Relaxed structures from a DFT study of the reaction PH3(g) → PH2* + H* (dissociative adsorption) at the two atoms of one dimer (bare Si and bare Si) on clean Si(001)-2×1, with one Sb atom just under the site

They can include metastable forms and reference structures, such as a clean host or a free molecule. Learned potentials proposed many of the starting structures, and made any amorphous part.

A slab (H35PSbSi111, net moment 1 μB), relaxed in r2SCAN+rVV10 with the first 64 atoms held:
148
Lattice="15.3748 0 0 0 15.3748 0 0 0 25" pbc="T T F"
H 1.922 0.789 6
H 5.766 0.789 6
H 9.609 0.789 6
H 13.453 0.789 6
H 1.922 3.055 6
H 5.766 3.055 6
H 9.609 3.055 6
H 13.453 3.055 6
H 1.922 4.633 6
H 5.766 4.633 6
H 9.609 4.633 6
H 13.453 4.633 6
H 1.922 6.899 6
H 5.766 6.899 6
H 9.609 6.899 6
H 13.453 6.899 6
H 1.922 8.476 6
H 5.766 8.476 6
H 9.609 8.476 6
H 13.453 8.476 6
H 1.922 10.742 6
H 5.766 10.742 6
H 9.609 10.742 6
H 13.453 10.742 6
H 1.922 12.32 6
H 5.766 12.32 6
H 9.609 12.32 6
H 13.453 12.32 6
H 1.922 14.586 6
H 5.766 14.586 6
H 9.609 14.586 6
H 13.453 14.586 6
Si 1.922 1.922 6.968
Si 5.766 1.922 6.968
Si 9.609 1.922 6.968
Si 13.453 1.922 6.968
Si 1.922 5.766 6.968
Si 5.766 5.766 6.968
Si 9.609 5.766 6.968
Si 13.453 5.766 6.968
Si 1.922 9.609 6.968
Si 5.766 9.609 6.968
Si 9.609 9.609 6.968
Si 13.453 9.609 6.968
Si 1.922 13.453 6.968
Si 5.766 13.453 6.968
Si 9.609 13.453 6.968
Si 13.453 13.453 6.968
Si 0 1.922 8.327
Si 3.844 1.922 8.327
Si 7.687 1.922 8.327
Si 11.531 1.922 8.327
Si 0 5.766 8.327
Si 3.844 5.766 8.327
Si 7.687 5.766 8.327
Si 11.531 5.766 8.327
Si 0 9.609 8.327
Si 3.844 9.609 8.327
Si 7.687 9.609 8.327
Si 11.531 9.609 8.327
Si 0 13.453 8.327
Si 3.844 13.453 8.327
Si 7.687 13.453 8.327
Si 11.531 13.453 8.327
Si 3.87 0.002 9.695
Si 7.635 0.002 9.692
Si 11.547 -0.001 9.687
Si 15.315 0 9.68
Si 3.891 3.839 9.675
Si 7.671 3.845 9.687
Si 11.585 3.843 9.689
Si 15.345 3.842 9.683
Si 3.849 7.691 9.679
Si 7.637 7.684 9.682
Si 11.562 7.688 9.677
Si 15.308 7.689 9.678
Si 3.906 11.532 9.681
Si 7.674 11.531 9.685
Si 11.591 11.53 9.684
Si 15.358 11.532 9.684
Si 1.894 0.002 10.942
Si 1.939 3.839 10.936
Si 1.884 7.693 10.941
Si 9.598 7.686 10.935
Si 1.954 11.534 10.939
Si 9.636 11.524 10.95
Si 9.587 0.007 10.96
Si 9.629 3.822 10.96
Si 13.43 0 11.135
Si 5.778 3.809 11.123
Si 13.473 3.842 11.148
Si 5.734 7.716 11.12
Si 13.431 7.686 11.143
Si 5.794 11.543 11.136
Si 13.482 11.534 11.139
Si 5.752 0.011 11.16
Si 9.732 5.764 12.232
Si 1.924 1.924 12.273
Si 9.612 1.914 12.309
Si 1.883 5.764 12.254
Si 1.922 9.614 12.27
Si 9.658 9.596 12.259
Si 9.62 13.447 12.275
Si 1.927 13.454 12.269
Si 13.448 1.912 12.547
Si 5.598 5.762 12.454
Si 5.753 9.623 12.547
Si 13.453 9.616 12.543
Si 13.455 13.457 12.545
Si 5.792 1.928 12.596
Si 13.432 5.766 12.555
Si 5.776 13.455 12.559
Si 7.813 9.62 13.749
Si 0.099 1.811 13.8
Si 7.84 1.837 13.839
Si 3.739 2.04 13.81
Si 11.444 2.047 13.828
Si 3.665 5.652 13.806
Si 11.425 5.688 13.831
Si 0.083 5.868 13.798
Si 0.102 9.509 13.799
Si 3.733 9.732 13.813
Si 11.428 9.678 13.791
Si 3.742 13.353 13.804
Si 11.433 13.365 13.805
Si 0.107 13.561 13.8
Si 7.803 13.576 13.816
Sb 7.766 5.724 13.892
Si 2.855 0.008 14.536
Si 10.55 0.02 14.542
Si 0.973 3.84 14.54
Si 2.833 7.705 14.534
Si 0.991 11.535 14.54
Si 8.756 11.595 14.534
Si 10.954 7.705 14.993
Si 8.688 3.643 15.103
Si 8.559 7.858 15.105
Si 10.965 11.524 15.238
Si 0.632 0 15.257
Si 3.197 3.841 15.282
Si 11.072 3.854 15.33
Si 0.614 7.688 15.251
Si 3.216 11.545 15.272
Si 8.33 15.371 15.254
H 7.984 7.838 16.479
H 13.092 7.8 16.703
P 11.73 7.849 17.122
H 11.665 6.443 17.34

A slab (H35PSbSi111, net moment 1 μB), relaxed in r2SCAN+rVV10 with the first 64 atoms held:
148
Lattice="15.3748 0 0 0 15.3748 0 0 0 25" pbc="T T F"
H 1.922 0.789 6
H 5.766 0.789 6
H 9.609 0.789 6
H 13.453 0.789 6
H 1.922 3.055 6
H 5.766 3.055 6
H 9.609 3.055 6
H 13.453 3.055 6
H 1.922 4.633 6
H 5.766 4.633 6
H 9.609 4.633 6
H 13.453 4.633 6
H 1.922 6.899 6
H 5.766 6.899 6
H 9.609 6.899 6
H 13.453 6.899 6
H 1.922 8.476 6
H 5.766 8.476 6
H 9.609 8.476 6
H 13.453 8.476 6
H 1.922 10.742 6
H 5.766 10.742 6
H 9.609 10.742 6
H 13.453 10.742 6
H 1.922 12.32 6
H 5.766 12.32 6
H 9.609 12.32 6
H 13.453 12.32 6
H 1.922 14.586 6
H 5.766 14.586 6
H 9.609 14.586 6
H 13.453 14.586 6
Si 1.922 1.922 6.968
Si 5.766 1.922 6.968
Si 9.609 1.922 6.968
Si 13.453 1.922 6.968
Si 1.922 5.766 6.968
Si 5.766 5.766 6.968
Si 9.609 5.766 6.968
Si 13.453 5.766 6.968
Si 1.922 9.609 6.968
Si 5.766 9.609 6.968
Si 9.609 9.609 6.968
Si 13.453 9.609 6.968
Si 1.922 13.453 6.968
Si 5.766 13.453 6.968
Si 9.609 13.453 6.968
Si 13.453 13.453 6.968
Si 0 1.922 8.327
Si 3.844 1.922 8.327
Si 7.687 1.922 8.327
Si 11.531 1.922 8.327
Si 0 5.766 8.327
Si 3.844 5.766 8.327
Si 7.687 5.766 8.327
Si 11.531 5.766 8.327
Si 0 9.609 8.327
Si 3.844 9.609 8.327
Si 7.687 9.609 8.327
Si 11.531 9.609 8.327
Si 0 13.453 8.327
Si 3.844 13.453 8.327
Si 7.687 13.453 8.327
Si 11.531 13.453 8.327
Si 3.87 0.002 9.695
Si 7.636 0.002 9.692
Si 15.315 0 9.68
Si 3.89 3.839 9.675
Si 7.67 3.845 9.687
Si 11.584 3.843 9.689
Si 15.344 3.842 9.684
Si 3.849 7.691 9.678
Si 7.637 7.684 9.683
Si 11.562 7.688 9.677
Si 15.309 7.689 9.678
Si 3.906 11.532 9.681
Si 7.674 11.531 9.685
Si 11.592 11.53 9.684
Si 15.359 11.532 9.683
Si 11.547 15.373 9.688
Si 1.894 0.002 10.942
Si 1.938 3.839 10.936
Si 1.885 7.693 10.941
Si 9.599 7.686 10.935
Si 1.954 11.534 10.939
Si 9.637 11.522 10.949
Si 9.588 0.006 10.962
Si 9.628 3.821 10.961
Si 13.43 0 11.135
Si 5.777 3.809 11.123
Si 13.472 3.843 11.15
Si 5.734 7.714 11.12
Si 13.431 7.686 11.143
Si 5.794 11.542 11.136
Si 13.484 11.535 11.137
Si 5.752 0.012 11.16
Si 9.725 5.764 12.231
Si 1.923 1.924 12.273
Si 9.61 1.913 12.309
Si 1.881 5.764 12.254
Si 1.923 9.613 12.27
Si 9.661 9.595 12.26
Si 9.622 13.445 12.275
Si 1.927 13.454 12.268
Si 13.446 1.912 12.548
Si 5.597 5.761 12.455
Si 5.753 9.622 12.547
Si 13.456 9.617 12.54
Si 13.457 13.457 12.545
Si 5.791 1.929 12.596
Si 13.429 5.767 12.557
Si 5.775 13.455 12.558
Si 7.813 9.617 13.747
Si 0.099 1.812 13.8
Si 7.839 1.841 13.841
Si 3.738 2.041 13.81
Si 11.442 2.048 13.827
Si 3.663 5.652 13.806
Si 11.418 5.687 13.831
Si 0.082 5.869 13.799
Si 0.102 9.509 13.799
Si 3.733 9.731 13.814
Si 11.434 9.675 13.789
Si 3.742 13.353 13.804
Si 11.436 13.365 13.806
Si 0.108 13.561 13.8
Si 7.803 13.575 13.814
Sb 7.763 5.719 13.894
Si 2.855 0.008 14.537
Si 10.549 0.02 14.541
Si 0.972 3.84 14.54
Si 2.833 7.705 14.535
Si 0.991 11.535 14.54
Si 8.755 11.593 14.53
Si 10.952 7.704 14.992
Si 8.684 3.642 15.114
Si 8.557 7.856 15.105
Si 10.964 11.521 15.234
Si 0.632 0 15.258
Si 3.196 3.841 15.283
Si 11.067 3.853 15.332
Si 0.613 7.689 15.252
Si 3.216 11.545 15.273
Si 8.329 15.371 15.251
H 7.982 7.839 16.48
H 13.079 7.469 16.704
P 11.719 7.552 17.124
H 11.773 8.963 17.304

A slab (H35PSbSi111, net moment 1 μB), relaxed in r2SCAN+rVV10 with the first 64 atoms held:
148
Lattice="15.3748 0 0 0 15.3748 0 0 0 25" pbc="T T F"
H 1.922 0.789 6
H 5.766 0.789 6
H 9.609 0.789 6
H 13.453 0.789 6
H 1.922 3.055 6
H 5.766 3.055 6
H 9.609 3.055 6
H 13.453 3.055 6
H 1.922 4.633 6
H 5.766 4.633 6
H 9.609 4.633 6
H 13.453 4.633 6
H 1.922 6.899 6
H 5.766 6.899 6
H 9.609 6.899 6
H 13.453 6.899 6
H 1.922 8.476 6
H 5.766 8.476 6
H 9.609 8.476 6
H 13.453 8.476 6
H 1.922 10.742 6
H 5.766 10.742 6
H 9.609 10.742 6
H 13.453 10.742 6
H 1.922 12.32 6
H 5.766 12.32 6
H 9.609 12.32 6
H 13.453 12.32 6
H 1.922 14.586 6
H 5.766 14.586 6
H 9.609 14.586 6
H 13.453 14.586 6
Si 1.922 1.922 6.968
Si 5.766 1.922 6.968
Si 9.609 1.922 6.968
Si 13.453 1.922 6.968
Si 1.922 5.766 6.968
Si 5.766 5.766 6.968
Si 9.609 5.766 6.968
Si 13.453 5.766 6.968
Si 1.922 9.609 6.968
Si 5.766 9.609 6.968
Si 9.609 9.609 6.968
Si 13.453 9.609 6.968
Si 1.922 13.453 6.968
Si 5.766 13.453 6.968
Si 9.609 13.453 6.968
Si 13.453 13.453 6.968
Si 0 1.922 8.327
Si 3.844 1.922 8.327
Si 7.687 1.922 8.327
Si 11.531 1.922 8.327
Si 0 5.766 8.327
Si 3.844 5.766 8.327
Si 7.687 5.766 8.327
Si 11.531 5.766 8.327
Si 0 9.609 8.327
Si 3.844 9.609 8.327
Si 7.687 9.609 8.327
Si 11.531 9.609 8.327
Si 0 13.453 8.327
Si 3.844 13.453 8.327
Si 7.687 13.453 8.327
Si 11.531 13.453 8.327
Si 3.87 0.002 9.695
Si 7.636 0.003 9.693
Si 15.314 -0.001 9.68
Si 3.891 3.838 9.675
Si 7.671 3.845 9.688
Si 11.585 3.843 9.688
Si 15.344 3.843 9.683
Si 3.848 7.691 9.678
Si 7.637 7.684 9.683
Si 11.562 7.688 9.676
Si 15.308 7.689 9.679
Si 3.907 11.532 9.681
Si 7.674 11.53 9.686
Si 11.592 11.53 9.683
Si 15.358 11.532 9.683
Si 11.546 15.373 9.687
Si 1.893 0.002 10.941
Si 1.938 3.839 10.936
Si 1.884 7.693 10.942
Si 9.599 7.685 10.935
Si 1.954 11.534 10.939
Si 9.638 11.523 10.949
Si 9.588 0.007 10.964
Si 9.63 3.822 10.962
Si 13.429 0 11.134
Si 5.777 3.808 11.124
Si 13.472 3.844 11.148
Si 5.733 7.714 11.119
Si 13.43 7.686 11.144
Si 5.793 11.544 11.137
Si 13.483 11.533 11.137
Si 5.751 0.012 11.161
Si 9.734 5.765 12.232
Si 1.922 1.924 12.272
Si 9.611 1.914 12.313
Si 1.882 5.763 12.254
Si 1.921 9.614 12.27
Si 9.661 9.596 12.258
Si 9.623 13.446 12.275
Si 1.926 13.454 12.268
Si 13.446 1.914 12.544
Si 5.597 5.761 12.454
Si 5.751 9.622 12.546
Si 13.452 9.616 12.543
Si 13.456 13.455 12.542
Si 5.79 1.927 12.598
Si 13.429 5.766 12.557
Si 5.774 13.457 12.561
Si 7.812 9.616 13.741
Si 0.096 1.812 13.797
Si 7.839 1.843 13.842
Si 3.735 2.039 13.81
Si 11.446 2.052 13.828
Si 3.664 5.651 13.807
Si 11.423 5.684 13.84
Si 0.082 5.868 13.796
Si 0.1 9.51 13.799
Si 3.732 9.731 13.814
Si 11.431 9.676 13.796
Si 3.738 13.355 13.806
Si 11.437 13.363 13.803
Si 0.105 13.559 13.798
Si 7.804 13.576 13.814
Sb 7.766 5.723 13.887
Si 2.843 0.008 14.537
Si 10.565 0.021 14.539
Si 0.97 3.839 14.54
Si 2.829 7.704 14.533
Si 0.989 11.535 14.539
Si 8.752 11.592 14.528
Si 10.926 7.702 14.979
Si 8.68 3.647 15.114
Si 8.533 7.86 15.124
Si 0.611 7.688 15.249
Si 10.961 11.523 15.236
Si 8.345 15.372 15.244
Si 0.619 0 15.256
Si 3.193 3.84 15.283
Si 11.066 3.852 15.339
Si 3.214 11.545 15.272
H 11.435 7.708 16.384
H 6.461 8.194 16.919
P 7.76 7.716 17.247
H 8.241 9.011 17.588
